Relaxed surfaces of Sc4AlN3 (P63/mmc)

Miller indices refer to the conventional cell with roughly a = 3.2 Å, c = 25.0 Å. A slab's termination, or an adsorbate's site, needn't be the most stable one. Unless it was free, the lattice is the bulk crystal's, which may come from another functional.

A (10-10) slab with O added as an adsorbate (16 Al, 48 N, 1 O and 64 Sc atoms), relaxed in r2SCAN with the first 64 atoms held:
129
Lattice="6.388 0 0 0 24.8945 0 0 0 30.5745" pbc="T T F"
Al 0 18.671 6.635
Al 3.194 18.671 6.635
Sc 1.597 16.247 7.259
Sc 4.791 16.247 7.259
Sc 1.597 21.095 7.259
Sc 4.791 21.095 7.259
N 0 15.162 8.162
N 3.194 15.162 8.162
N 0 22.18 8.162
N 3.194 22.18 8.162
Al 1.597 18.671 8.984
Al 4.791 18.671 8.984
Sc 1.597 13.835 9.147
Sc 4.791 13.835 9.147
Sc 1.597 23.507 9.147
Sc 4.791 23.507 9.147
N 0 12.569 9.955
N 3.194 12.569 9.955
Sc 0 16.361 9.998
Sc 3.194 16.361 9.998
Sc 0 20.981 9.998
Sc 3.194 20.981 9.998
N 0 24.773 9.955
N 3.194 24.773 9.955
Sc 1.597 1.138 10.842
Sc 4.791 1.138 10.842
Sc 1.597 11.309 10.842
Sc 4.791 11.309 10.842
N 1.597 15.146 10.897
N 4.791 15.146 10.897
N 1.597 22.196 10.897
N 4.791 22.196 10.897
N 0 2.539 11.68
N 3.194 2.539 11.68
N 0 9.909 11.68
N 3.194 9.909 11.68
Sc 0 13.795 11.817
Sc 3.194 13.795 11.817
Sc 0 23.546 11.817
Sc 3.194 23.546 11.817
Al 0 18.671 12.004
Al 3.194 18.671 12.004
Sc 1.597 3.715 12.457
Sc 4.791 3.715 12.457
Sc 1.597 8.732 12.457
Sc 4.791 8.732 12.457
N 1.597 12.478 12.657
N 4.791 12.478 12.657
N 1.597 24.863 12.657
N 4.791 24.863 12.657
Sc 1.597 16.277 12.805
Sc 4.791 16.277 12.805
Sc 1.597 21.065 12.805
Sc 4.791 21.065 12.805
Sc 0 1.257 13.533
Sc 3.194 1.257 13.533
Al 0 6.224 13.528
Al 3.194 6.224 13.528
Sc 0 11.191 13.533
Sc 3.194 11.191 13.533
N 0 15.105 13.693
N 3.194 15.105 13.693
N 0 22.237 13.693
N 3.194 22.237 13.693
N 1.597 2.658 14.382
N 4.791 2.658 14.385
N 1.597 9.789 14.382
N 4.791 9.788 14.384
Sc 1.597 13.703 14.543
Sc 4.791 13.706 14.542
Al 1.597 18.671 14.544
Al 4.791 18.671 14.544
Sc 1.597 23.637 14.541
Sc 4.791 23.634 14.54
Sc 0.003 3.831 15.275
Sc 3.191 3.831 15.275
Sc 0.001 8.617 15.275
Sc 3.193 8.617 15.275
N 3.195 0.03 15.418
N 6.387 0.03 15.418
N 3.195 12.419 15.416
N 6.387 12.419 15.416
Sc 0 16.164 15.616
Sc 3.194 16.164 15.616
Sc 0 21.177 15.618
Sc 3.194 21.177 15.618
Al 1.597 6.22 16.089
Al 4.791 6.226 16.126
Sc 1.597 1.349 16.262
Sc 4.791 1.333 16.252
Sc 1.597 11.096 16.261
Sc 4.791 11.11 16.253
N 1.597 14.989 16.394
N 4.791 14.99 16.394
N 4.791 22.35 16.393
N 1.597 22.351 16.394
N 0.012 2.693 17.178
N 3.181 2.693 17.178
N 0.008 9.758 17.18
N 3.186 9.759 17.18
Sc 0 13.59 17.232
Sc 3.193 13.59 17.232
Sc 0 23.754 17.236
Sc 3.194 23.754 17.236
Sc 4.791 3.872 18.027
Sc 4.791 8.578 18.049
N 1.597 0.11 18.114
N 4.791 0.11 18.118
Sc 1.597 3.921 18.122
Sc 1.597 8.511 18.096
N 1.597 12.335 18.122
N 4.791 12.334 18.122
Sc 0.007 1.388 18.94
Sc 3.187 1.388 18.939
Sc 0.004 11.071 18.926
Sc 3.19 11.071 18.926
Al 3.33 6.232 19.007
Al 6.251 6.232 19.007
N 4.79 2.707 19.843
N 1.597 2.69 19.925
N 1.597 9.749 19.928
N 4.791 9.737 19.914
Sc 3.262 3.812 20.849
Sc 6.319 3.812 20.849
Sc 3.197 8.657 20.797
Sc 6.385 8.657 20.797
Al 1.597 6.254 21.139
Al 4.791 6.329 21.549
O 4.791 4.593 21.991

A (10-10) slab with C added as an adsorbate (12 Al, 1 C, 36 N and 48 Sc atoms), relaxed in RPBE with the first 80 atoms held:
97
Lattice="6.4581 0 0 0 25.145 0 0 0 27.9501" pbc="T T F"
Al 0 18.859 6.79
Al 3.229 18.859 6.79
Sc 1.615 16.396 7.333
Sc 4.844 16.396 7.333
Sc 1.615 21.321 7.333
Sc 4.844 21.321 7.333
N 0 15.275 8.181
N 3.229 15.275 8.181
N 0 22.443 8.181
N 3.229 22.443 8.181
Sc 1.615 13.935 9.184
Sc 4.844 13.935 9.184
Al 1.615 18.859 9.24
Al 4.844 18.859 9.24
Sc 1.615 23.783 9.184
Sc 4.844 23.783 9.184
N 0 12.64 9.976
N 3.229 12.64 9.976
N 0 25.078 9.976
N 3.229 25.078 9.976
Sc 0 16.463 10.062
Sc 3.229 16.463 10.062
Sc 0 21.255 10.062
Sc 3.229 21.255 10.062
Sc 1.615 1.186 10.881
Sc 4.844 1.186 10.881
Sc 1.615 11.386 10.881
Sc 4.844 11.386 10.881
N 1.615 15.26 10.969
N 4.844 15.26 10.969
N 1.615 22.458 10.969
N 4.844 22.458 10.969
N 0 2.617 11.728
N 3.229 2.617 11.728
N 0 9.956 11.728
N 3.229 9.956 11.728
Al 0 18.859 11.823
Al 3.229 18.859 11.823
Sc 0 13.887 11.864
Sc 3.229 13.887 11.864
Sc 0 23.83 11.864
Sc 3.229 23.83 11.864
Sc 1.615 3.776 12.534
Sc 4.844 3.776 12.534
Sc 1.615 8.796 12.534
Sc 4.844 8.796 12.534
N 1.615 0 12.725
N 4.844 0 12.725
N 1.615 12.573 12.725
N 4.844 12.573 12.725
Sc 1.615 16.349 12.916
Sc 4.844 16.349 12.916
Sc 1.615 21.369 12.916
Sc 4.844 21.369 12.916
Sc 0 1.315 13.586
Sc 3.229 1.315 13.586
Al 0 6.286 13.627
Al 3.229 6.286 13.627
Sc 0 11.258 13.586
Sc 3.229 11.258 13.586
N 0 15.189 13.723
N 3.229 15.189 13.723
N 0 22.528 13.723
N 3.229 22.528 13.723
N 1.615 2.687 14.481
N 4.844 2.687 14.481
N 1.615 9.885 14.481
N 4.844 9.885 14.481
Sc 1.615 13.759 14.569
Sc 4.844 13.759 14.569
Sc 1.615 23.959 14.569
Sc 4.844 23.959 14.569
Sc 0 3.89 15.388
Sc 3.229 3.89 15.388
Sc 0 8.682 15.388
Sc 3.229 8.682 15.388
N 0 0.067 15.474
N 3.229 0.067 15.474
N 0 12.505 15.474
N 3.229 12.505 15.474
Al 4.844 6.286 16.231
Sc 4.844 1.349 16.255
Sc 1.615 1.397 16.308
Al 1.615 6.285 16.286
Sc 1.615 11.176 16.308
Sc 4.844 11.224 16.255
N 3.231 2.713 17.257
N 6.456 2.713 17.257
N 3.231 9.86 17.256
N 6.457 9.86 17.256
Sc 4.844 3.722 18.136
Sc 1.615 4.034 18.103
Sc 1.615 8.54 18.104
Sc 4.844 8.856 18.142
C 1.615 6.283 18.49
Al 3.532 6.292 18.814
Al 6.155 6.292 18.814

A (10-10) slab with C added as an adsorbate (12 Al, 1 C, 36 N and 48 Sc atoms), relaxed in RPBE with the first 80 atoms held:
97
Lattice="6.4581 0 0 0 25.145 0 0 0 27.9501" pbc="T T F"
Al 0 18.859 6.79
Al 3.229 18.859 6.79
Sc 1.615 16.396 7.333
Sc 4.844 16.396 7.333
Sc 1.615 21.321 7.333
Sc 4.844 21.321 7.333
N 0 15.275 8.181
N 3.229 15.275 8.181
N 0 22.443 8.181
N 3.229 22.443 8.181
Sc 1.615 13.935 9.184
Sc 4.844 13.935 9.184
Al 1.615 18.859 9.24
Al 4.844 18.859 9.24
Sc 1.615 23.783 9.184
Sc 4.844 23.783 9.184
N 0 12.64 9.976
N 3.229 12.64 9.976
N 0 25.078 9.976
N 3.229 25.078 9.976
Sc 0 16.463 10.062
Sc 3.229 16.463 10.062
Sc 0 21.255 10.062
Sc 3.229 21.255 10.062
Sc 1.615 1.186 10.881
Sc 4.844 1.186 10.881
Sc 1.615 11.386 10.881
Sc 4.844 11.386 10.881
N 1.615 15.26 10.969
N 4.844 15.26 10.969
N 1.615 22.458 10.969
N 4.844 22.458 10.969
N 0 2.617 11.728
N 3.229 2.617 11.728
N 0 9.956 11.728
N 3.229 9.956 11.728
Al 0 18.859 11.823
Al 3.229 18.859 11.823
Sc 0 13.887 11.864
Sc 3.229 13.887 11.864
Sc 0 23.83 11.864
Sc 3.229 23.83 11.864
Sc 1.615 3.776 12.534
Sc 4.844 3.776 12.534
Sc 1.615 8.796 12.534
Sc 4.844 8.796 12.534
N 1.615 0 12.725
N 4.844 0 12.725
N 1.615 12.573 12.725
N 4.844 12.573 12.725
Sc 1.615 16.349 12.916
Sc 4.844 16.349 12.916
Sc 1.615 21.369 12.916
Sc 4.844 21.369 12.916
Sc 0 1.315 13.586
Sc 3.229 1.315 13.586
Al 0 6.286 13.627
Al 3.229 6.286 13.627
Sc 0 11.258 13.586
Sc 3.229 11.258 13.586
N 0 15.189 13.723
N 3.229 15.189 13.723
N 0 22.528 13.723
N 3.229 22.528 13.723
N 1.615 2.687 14.481
N 4.844 2.687 14.481
N 1.615 9.885 14.481
N 4.844 9.885 14.481
Sc 1.615 13.759 14.569
Sc 4.844 13.759 14.569
Sc 1.615 23.959 14.569
Sc 4.844 23.959 14.569
Sc 0 3.89 15.388
Sc 3.229 3.89 15.388
Sc 0 8.682 15.388
Sc 3.229 8.682 15.388
N 0 0.067 15.474
N 3.229 0.067 15.474
N 0 12.505 15.474
N 3.229 12.505 15.474
Al 1.542 6.303 16.173
Al 4.916 6.303 16.173
Sc 1.62 1.382 16.292
Sc 4.838 1.382 16.292
Sc 1.617 11.215 16.261
Sc 4.841 11.215 16.261
N 0 2.689 17.146
N 3.229 2.663 17.228
N 0 9.862 17.27
N 3.229 9.887 17.284
Sc 1.615 8.774 18.114
Sc 4.844 8.774 18.114
Sc 1.533 3.798 18.246
Sc 4.925 3.798 18.246
Al 3.229 6.304 18.432
Al 0 6.383 19.057
C 0 4.546 19.491

A (10-10) slab with O added as an adsorbate (12 Al, 36 N, 1 O and 48 Sc atoms), relaxed in RPBE with the first 80 atoms held:
97
Lattice="6.4581 0 0 0 25.145 0 0 0 27.9501" pbc="T T F"
Al 0 18.859 6.79
Al 3.229 18.859 6.79
Sc 1.615 16.396 7.333
Sc 4.844 16.396 7.333
Sc 1.615 21.321 7.333
Sc 4.844 21.321 7.333
N 0 15.275 8.181
N 3.229 15.275 8.181
N 0 22.443 8.181
N 3.229 22.443 8.181
Sc 1.615 13.935 9.184
Sc 4.844 13.935 9.184
Al 1.615 18.859 9.24
Al 4.844 18.859 9.24
Sc 1.615 23.783 9.184
Sc 4.844 23.783 9.184
N 0 12.64 9.976
N 3.229 12.64 9.976
N 0 25.078 9.976
N 3.229 25.078 9.976
Sc 0 16.463 10.062
Sc 3.229 16.463 10.062
Sc 0 21.255 10.062
Sc 3.229 21.255 10.062
Sc 1.615 1.186 10.881
Sc 4.844 1.186 10.881
Sc 1.615 11.386 10.881
Sc 4.844 11.386 10.881
N 1.615 15.26 10.969
N 4.844 15.26 10.969
N 1.615 22.458 10.969
N 4.844 22.458 10.969
N 0 2.617 11.728
N 3.229 2.617 11.728
N 0 9.956 11.728
N 3.229 9.956 11.728
Al 0 18.859 11.823
Al 3.229 18.859 11.823
Sc 0 13.887 11.864
Sc 3.229 13.887 11.864
Sc 0 23.83 11.864
Sc 3.229 23.83 11.864
Sc 1.615 3.776 12.534
Sc 4.844 3.776 12.534
Sc 1.615 8.796 12.534
Sc 4.844 8.796 12.534
N 1.615 0 12.725
N 4.844 0 12.725
N 1.615 12.573 12.725
N 4.844 12.573 12.725
Sc 1.615 16.349 12.916
Sc 4.844 16.349 12.916
Sc 1.615 21.369 12.916
Sc 4.844 21.369 12.916
Sc 0 1.315 13.586
Sc 3.229 1.315 13.586
Al 0 6.286 13.627
Al 3.229 6.286 13.627
Sc 0 11.258 13.586
Sc 3.229 11.258 13.586
N 0 15.189 13.723
N 3.229 15.189 13.723
N 0 22.528 13.723
N 3.229 22.528 13.723
N 1.615 2.687 14.481
N 4.844 2.687 14.481
N 1.615 9.885 14.481
N 4.844 9.885 14.481
Sc 1.615 13.759 14.569
Sc 4.844 13.759 14.569
Sc 1.615 23.959 14.569
Sc 4.844 23.959 14.569
Sc 0 3.89 15.388
Sc 3.229 3.89 15.388
Sc 0 8.682 15.388
Sc 3.229 8.682 15.388
N 0 0.067 15.474
N 3.229 0.067 15.474
N 0 12.505 15.474
N 3.229 12.505 15.474
Al 1.551 6.293 16.209
Al 4.908 6.293 16.209
Sc 1.622 1.374 16.281
Sc 4.837 1.374 16.281
Sc 1.616 11.212 16.265
Sc 4.842 11.212 16.265
N 0 2.702 17.198
N 3.229 2.687 17.283
N 0 9.861 17.268
N 3.229 9.894 17.288
Sc 1.618 8.758 18.11
Sc 4.84 8.758 18.11
Sc 1.551 3.847 18.161
Sc 4.907 3.847 18.161
Al 3.229 6.335 18.493
Al 0 6.396 18.85
O 0 4.642 19.322

A (10-19) slab (12 Al, 36 N and 48 Sc atoms), relaxed in r2SCAN with the first 34 atoms held:
96
Lattice="3.194 0 0 1.597 35.2064 0 0 0 26.3849" pbc="T T F"
Sc 3.194 19.309 11.111
N 1.597 31.294 11.362
Sc 1.597 8.074 11.612
N 3.194 9.539 11.773
Sc 1.597 29.097 11.773
Sc 1.597 0.727 12.089
Sc 1.597 11.168 12.099
N 1.597 26.816 12.099
Al 1.597 21.678 12.177
N 3.194 12.713 12.34
Al 1.597 3.749 12.503
Sc 1.597 14.259 12.581
Sc 1.597 24.699 12.59
N 3.194 33.817 12.581
N 3.194 15.888 12.907
Sc 3.194 31.536 12.907
Sc 1.597 17.353 13.067
N 3.194 29.339 13.318
Sc 3.194 6.118 13.568
N 1.597 7.583 13.729
Sc 3.194 27.141 13.728
Sc 1.597 33.978 14.045
Sc 3.194 9.212 14.054
Al 3.194 19.722 14.133
N 3.194 24.86 14.055
N 1.597 10.757 14.296
Al 3.194 1.793 14.459
Sc 3.194 12.303 14.537
Sc 3.194 22.743 14.546
N 1.597 31.861 14.537
N 1.597 13.932 14.863
Sc 1.597 29.58 14.863
Sc 3.194 15.397 15.023
N 1.597 27.383 15.274
N 1.597 34.858 7.611
Sc 1.597 12.137 7.719
N 3.194 13.474 7.903
Sc 1.597 32.949 7.984
Sc 1.597 4.485 8.218
Sc 1.597 15.11 8.271
N 1.597 30.684 8.373
N 3.194 16.625 8.465
Sc 1.597 0.311 8.639
Sc 1.597 28.764 8.649
N 1.597 2.637 8.845
Al 1.597 7.437 8.791
Sc 1.597 18.112 8.756
N 3.194 19.794 8.97
Al 1.597 24.825 8.966
Sc 1.597 21.183 9.134
N 3.194 33.185 9.404
Sc 3.194 9.994 9.643
N 1.597 11.488 9.75
Sc 3.194 31.048 9.786
Sc 3.194 2.624 10.124
N 3.194 28.723 10.066
Sc 3.194 13.124 10.163
N 1.597 14.664 10.371
Al 3.194 5.708 10.499
Al 3.194 23.281 10.512
Sc 3.194 26.641 10.639
N 3.194 0.563 10.73
Sc 3.194 16.211 10.666
N 1.597 17.828 10.915
Sc 1.597 33.542 10.936
Sc 1.597 4.11 15.503
N 3.194 5.62 15.71
Sc 1.597 25.161 15.671
Sc 1.597 7.243 15.964
Sc 3.194 32.023 16.009
Al 1.597 0.163 16.147
N 1.597 22.937 16.092
Al 1.597 17.766 16.154
N 3.194 8.797 16.261
Sc 1.597 10.34 16.472
Sc 1.597 20.758 16.475
N 3.194 29.919 16.575
Sc 3.194 27.642 16.788
N 3.194 11.98 16.889
Sc 1.597 13.474 16.997
N 3.194 25.449 17.329
Sc 3.194 2.272 17.507
Sc 3.194 23.094 17.62
N 1.597 3.662 17.66
Al 1.597 33.805 17.691
N 3.194 20.947 17.783
Sc 3.194 5.338 17.862
Al 3.194 16.062 17.86
Sc 1.597 29.902 17.985
N 1.597 6.831 18.158
N 1.597 27.915 18.268
Sc 3.194 8.345 18.358
Sc 3.194 19.04 18.455
N 1.597 9.983 18.73
Sc 1.597 25.913 18.655
Sc 3.194 11.319 18.918

A (10-17) slab (10 Al, 30 N and 40 Sc atoms), relaxed in r2SCAN with the first 26 atoms held:
80
Lattice="3.194 0 0 1.597 31.538 0 0 0 25.6706" pbc="T T F"
N 3.194 16.442 10.894
Sc 1.597 17.915 10.872
N 3.194 25.487 10.92
Sc 1.597 30.271 11.137
Al 3.194 20.399 11.635
Sc 3.194 23.448 11.67
N 1.597 28.142 11.817
Sc 1.597 1.297 11.963
Al 1.597 4.347 11.999
Sc 1.597 26.012 12.497
N 1.597 8.303 12.74
N 3.194 30.796 12.713
Sc 3.194 6.83 12.762
Sc 3.194 9.96 12.861
N 1.597 11.523 12.909
Sc 3.194 13.087 12.956
N 1.597 14.744 13.077
Sc 3.194 16.217 13.055
N 1.597 23.789 13.104
Sc 3.194 28.573 13.32
Al 1.597 18.7 13.818
Sc 1.597 21.75 13.854
N 3.194 26.443 14
Sc 1.597 31.137 14.147
Al 3.194 2.648 14.182
Sc 3.194 24.314 14.68
Sc 1.597 4.544 7.661
N 1.597 31.203 7.667
Al 1.597 7.546 7.851
Sc 1.597 29.355 8.268
Sc 3.194 10.3 8.377
N 1.597 11.716 8.423
N 1.597 2.793 8.506
Sc 1.597 0.439 8.616
Sc 3.194 13.346 8.575
N 1.597 14.916 8.598
Sc 3.194 16.413 8.693
N 1.597 18.103 8.715
Sc 3.194 19.521 8.686
N 1.597 27.152 8.941
Sc 1.597 25.262 9.482
Al 1.597 21.876 9.637
N 3.194 29.768 9.652
Sc 3.194 2.927 9.779
Al 3.194 6.05 9.761
Sc 3.194 27.676 10.272
N 3.194 10.015 10.534
N 3.194 0.961 10.63
Sc 1.597 8.535 10.569
Sc 1.597 11.644 10.687
N 3.194 13.219 10.719
Sc 1.597 14.772 10.82
Sc 1.597 5.109 14.921
N 3.194 6.623 14.946
Sc 1.597 8.273 15.004
N 1.597 29.114 14.962
N 3.194 9.833 15.103
Sc 1.597 11.405 15.133
N 3.194 13.037 15.289
Sc 1.597 14.517 15.255
N 3.194 22.142 15.371
Sc 1.597 26.906 15.489
Sc 3.194 20.026 16.02
Al 3.194 17.007 16.083
Al 1.597 1.142 16.196
N 1.597 24.793 16.286
Sc 3.194 29.326 16.358
Sc 1.597 22.492 16.856
N 3.194 27.361 16.905
Sc 3.194 3.522 17.121
N 1.597 4.936 17.093
Sc 3.194 6.627 17.12
N 1.597 8.133 17.224
Sc 3.194 9.7 17.248
N 1.597 20.376 17.295
N 1.597 11.337 17.399
Sc 3.194 12.752 17.445
Sc 3.194 25.429 17.545
Al 1.597 15.537 17.981
Sc 1.597 18.569 18.197

A (10-18) slab (10 Al, 30 N and 40 Sc atoms), relaxed in r2SCAN with the first 31 atoms held:
80
Lattice="3.194 0 0 0 33.3079 0 0 0 25.2369" pbc="T T F"
Al 1.597 0.364 10.66
N 0 21.529 10.97
N 1.597 28.547 11.04
Al 0 16.405 11.349
Sc 1.597 26.289 11.5
Sc 0 2.791 11.585
Sc 0 19.445 11.585
N 1.597 4.263 11.659
Sc 0 5.909 11.888
N 1.597 7.465 12.039
N 1.597 24.119 12.039
Sc 0 9.022 12.189
N 1.597 10.668 12.418
Sc 0 12.139 12.492
Sc 0 28.793 12.492
Sc 1.597 21.95 12.578
Al 0 31.834 12.728
N 1.597 19.692 13.037
N 0 26.709 13.107
Al 1.597 14.567 13.417
Sc 0 24.451 13.567
Sc 1.597 0.954 13.652
N 0 2.425 13.726
Sc 1.597 17.608 13.652
Sc 1.597 4.071 13.956
N 0 5.628 14.106
N 0 22.282 14.106
Sc 1.597 7.184 14.256
N 0 8.83 14.485
Sc 1.597 10.302 14.56
Sc 1.597 26.956 14.56
Sc 0 6.625 7.46
N 1.597 7.975 7.567
Sc 0 9.623 7.842
N 1.597 11.151 7.958
N 1.597 27.446 8.088
Sc 0 12.654 8.169
N 1.597 14.323 8.301
Sc 0 15.738 8.359
Sc 0 32.35 8.419
Sc 1.597 25.566 8.576
Al 0 1.996 8.808
N 1.597 23.319 9.103
Sc 0 28.16 9.095
N 0 30.54 9.139
Sc 1.597 4.597 9.496
N 0 6.097 9.53
Al 1.597 18.016 9.46
Sc 1.597 21.402 9.52
Sc 1.597 7.746 9.841
N 0 9.305 9.964
N 0 25.884 9.985
Sc 1.597 10.861 10.17
N 0 12.5 10.335
Sc 1.597 30.576 10.406
Sc 1.597 14.009 10.455
Sc 0 23.76 10.465
Al 1.597 30.349 14.522
Sc 0 20.086 14.646
N 0 17.89 15.191
N 1.597 24.901 15.261
Al 0 12.727 15.563
Sc 1.597 22.624 15.613
Sc 0 15.739 15.7
N 1.597 0.62 15.826
Sc 0 32.526 15.752
Sc 0 2.302 15.941
N 1.597 3.801 16.137
Al 0 28.862 16.133
Sc 0 5.367 16.255
N 1.597 20.471 16.273
N 1.597 6.99 16.499
Sc 0 8.404 16.628
Sc 1.597 18.14 16.702
Sc 0 24.956 16.669
N 1.597 16.002 16.996
N 0 22.99 17.064
Al 1.597 11.132 17.354
Sc 0 21.011 17.576
Sc 1.597 14.141 17.778

A (10-16) slab (10 Al, 30 N and 40 Sc atoms), relaxed in r2SCAN with the first 31 atoms held:
80
Lattice="3.194 0 0 0 29.9196 0 0 0 26.0907" pbc="T T F"
Sc 1.597 23.243 10.969
Sc 0 25.856 11.603
N 1.597 21.069 11.736
Al 1.597 1.598 12.053
Sc 0 13.514 12.24
Sc 1.597 28.474 12.24
N 1.597 8.822 12.437
Sc 0 10.385 12.37
N 1.597 12.047 12.37
N 0 23.782 12.437
N 1.597 5.598 12.503
Sc 0 7.26 12.503
Sc 0 4.131 12.633
Sc 1.597 19.09 12.633
Al 1.597 16.047 12.82
N 1.597 26.495 13.137
Sc 0 21.708 13.27
Sc 1.597 24.322 13.904
N 0 19.535 14.038
Al 0 0.064 14.355
Sc 1.597 11.98 14.542
Sc 0 26.94 14.542
N 0 7.288 14.738
Sc 1.597 8.85 14.672
N 0 10.512 14.671
N 1.597 22.248 14.738
N 0 4.064 14.805
Sc 1.597 5.726 14.805
Sc 1.597 2.596 14.935
Sc 0 17.556 14.935
Al 0 14.512 15.122
Sc 0 16.492 7.64
Sc 1.597 1.534 7.713
Al 1.597 4.524 7.673
N 1.597 15.09 7.775
N 1.597 8.697 7.948
N 1.597 11.897 7.885
Sc 0 13.402 7.878
Sc 0 7.283 8.003
Sc 0 10.334 7.975
Sc 1.597 21.942 8.117
N 0 26.733 8.109
Al 1.597 18.882 8.457
Sc 0 24.921 8.692
N 1.597 29.798 8.721
Sc 1.597 27.527 9.022
N 0 22.501 9.318
Al 0 3.178 9.684
Sc 0 0.099 9.978
N 0 13.57 10.05
Sc 1.597 15.073 9.957
N 0 10.358 10.125
Sc 1.597 11.917 10.11
N 1.597 25.239 10.142
N 0 7.154 10.178
Sc 1.597 8.789 10.21
Sc 1.597 5.684 10.324
Sc 0 20.559 10.382
Al 0 17.544 10.53
N 0 28.08 10.928
Sc 1.597 20.193 15.549
N 0 24.989 15.484
Sc 0 22.868 16.165
N 1.597 18.118 16.357
Al 1.597 28.636 16.465
Sc 0 7.321 16.903
N 1.597 8.946 16.917
Sc 0 10.369 16.854
Sc 1.597 25.353 16.857
Sc 0 4.241 17.015
N 1.597 5.747 17
N 1.597 2.562 17.107
Sc 0 1.147 17.228
Al 1.597 13.064 17.151
N 0 20.846 17.181
Sc 1.597 16.017 17.584
N 1.597 23.444 17.551
Sc 0 18.601 17.778
Sc 1.597 21.619 18.348
N 0 16.785 18.454

A (10-17) slab (10 Al, 30 N and 40 Sc atoms), relaxed in r2SCAN with the first 31 atoms held:
80
Lattice="3.194 0 0 1.597 31.538 0 0 0 25.3189" pbc="T T F"
N 1.597 22.305 10.712
N 1.597 31.35 10.738
Sc 3.194 29.877 10.761
Sc 1.597 1.469 10.859
N 3.194 3.032 10.907
Sc 1.597 4.596 10.955
N 3.194 6.253 11.076
Sc 1.597 7.726 11.053
N 3.194 15.298 11.102
Sc 1.597 20.082 11.319
Al 3.194 10.209 11.817
Sc 3.194 13.259 11.852
N 1.597 17.952 11.999
Sc 3.194 22.646 12.145
Al 3.194 25.695 12.181
Sc 1.597 15.823 12.679
N 3.194 20.607 12.895
Sc 1.597 28.179 12.944
N 3.194 29.652 12.922
Sc 1.597 31.309 13.043
N 1.597 1.334 13.09
Sc 3.194 2.897 13.138
Sc 3.194 6.028 13.237
N 1.597 4.555 13.259
N 1.597 13.6 13.286
Sc 3.194 18.383 13.502
Al 1.597 8.511 14
Sc 1.597 11.56 14.036
N 3.194 16.254 14.182
Sc 1.597 20.948 14.329
Al 1.597 23.997 14.364
Sc 3.194 16.311 7.581
Sc 3.194 25.94 7.833
N 1.597 21.152 7.866
Al 3.194 28.923 8.031
Al 3.194 13.037 8.14
Sc 1.597 19.315 8.353
Sc 3.194 0.108 8.573
N 1.597 1.53 8.61
Sc 3.194 3.158 8.746
N 3.194 24.206 8.698
N 1.597 4.737 8.761
N 1.597 16.856 8.782
Sc 3.194 21.898 8.838
Sc 3.194 6.24 8.86
N 1.597 7.94 8.883
Sc 3.194 9.348 8.863
Sc 1.597 14.859 9.739
N 3.194 19.539 9.809
Al 1.597 11.629 9.915
Al 1.597 27.424 9.935
Sc 1.597 24.323 9.969
Sc 3.194 17.494 10.503
Sc 3.194 14.139 14.834
N 1.597 18.932 15.126
Sc 3.194 26.447 15.097
N 1.597 27.96 15.125
Sc 3.194 29.604 15.179
Sc 1.597 1.191 15.301
N 1.597 31.168 15.283
Sc 1.597 4.342 15.428
N 3.194 2.845 15.497
N 3.194 12.013 15.493
Sc 1.597 16.765 15.649
Al 3.194 6.879 15.96
Al 3.194 22.491 16.37
Sc 3.194 9.823 16.548
N 1.597 14.676 16.517
Sc 3.194 19.192 16.523
Sc 1.597 12.385 16.947
N 3.194 17.238 17.074
Sc 1.597 24.855 17.3
N 3.194 26.27 17.271
Sc 1.597 27.946 17.295
N 3.194 29.462 17.407
Sc 1.597 30.993 17.422
N 1.597 10.521 17.477
N 1.597 1.122 17.588
Sc 3.194 2.474 17.597
Sc 3.194 15.356 17.731

A (10-18) slab (10 Al, 30 N and 40 Sc atoms), relaxed in r2SCAN:
80
Lattice="3.194 0 0 0 33.3079 0 0 0 25.1671" pbc="T T F"
N 0 0.2 7.352
Sc 0 31.617 7.932
Sc 1.597 8.596 7.987
N 0 9.936 8.136
Sc 1.597 24.646 8.116
Sc 1.597 0.915 8.286
Sc 1.597 11.571 8.469
Al 1.597 21.363 8.494
N 0 13.083 8.621
N 0 29.537 8.556
Sc 1.597 14.573 8.857
Sc 0 27.528 8.91
N 0 16.238 8.996
Sc 1.597 17.636 9.051
Al 1.597 3.962 9.178
N 1.597 32.087 9.345
N 0 25.063 9.402
Sc 0 6.504 9.939
Sc 1.597 29.897 9.879
N 1.597 8.011 10.033
Al 0 19.829 10.176
Sc 0 23.028 10.222
Sc 0 9.65 10.407
N 1.597 27.709 10.39
N 1.597 11.2 10.584
Sc 0 12.752 10.836
Sc 0 32.497 10.786
Al 0 2.222 10.901
N 1.597 14.386 11.027
Sc 1.597 25.583 11.058
Sc 0 15.892 11.161
N 0 30.407 11.519
N 1.597 23.364 11.656
Sc 1.597 4.628 11.982
Al 1.597 18.252 12.045
Sc 0 28.099 11.987
N 0 6.119 12.079
Sc 1.597 21.256 12.267
Sc 1.597 7.746 12.356
N 0 9.303 12.584
N 0 25.957 12.584
Sc 1.597 10.86 12.812
Sc 1.597 30.658 12.9
Al 1.597 0.354 13.122
N 0 12.488 13.088
Sc 1.597 13.979 13.186
Sc 0 23.815 13.181
N 1.597 28.55 13.511
N 0 21.507 13.648
Sc 0 2.714 14.007
N 1.597 4.22 14.14
Sc 1.597 26.332 14.109
Sc 0 5.854 14.331
Al 0 16.385 14.266
Sc 0 19.417 14.382
N 1.597 7.407 14.583
Sc 0 8.956 14.76
N 1.597 24.206 14.777
Sc 0 28.886 14.945
Al 0 32.085 14.991
N 1.597 10.596 15.135
Sc 0 12.102 15.228
Sc 1.597 22.017 15.288
N 1.597 19.827 15.822
N 0 26.852 15.765
Al 1.597 14.644 15.99
Sc 1.597 0.971 16.116
N 0 2.368 16.171
Sc 1.597 4.033 16.31
Sc 0 24.386 16.257
N 0 5.523 16.546
N 0 22.377 16.611
Sc 1.597 7.035 16.698
Al 1.597 30.551 16.673
Sc 1.597 17.692 16.881
N 0 8.67 17.031
Sc 1.597 27.268 17.051
Sc 1.597 10.01 17.18
Sc 0 20.297 17.235
N 0 18.406 17.815
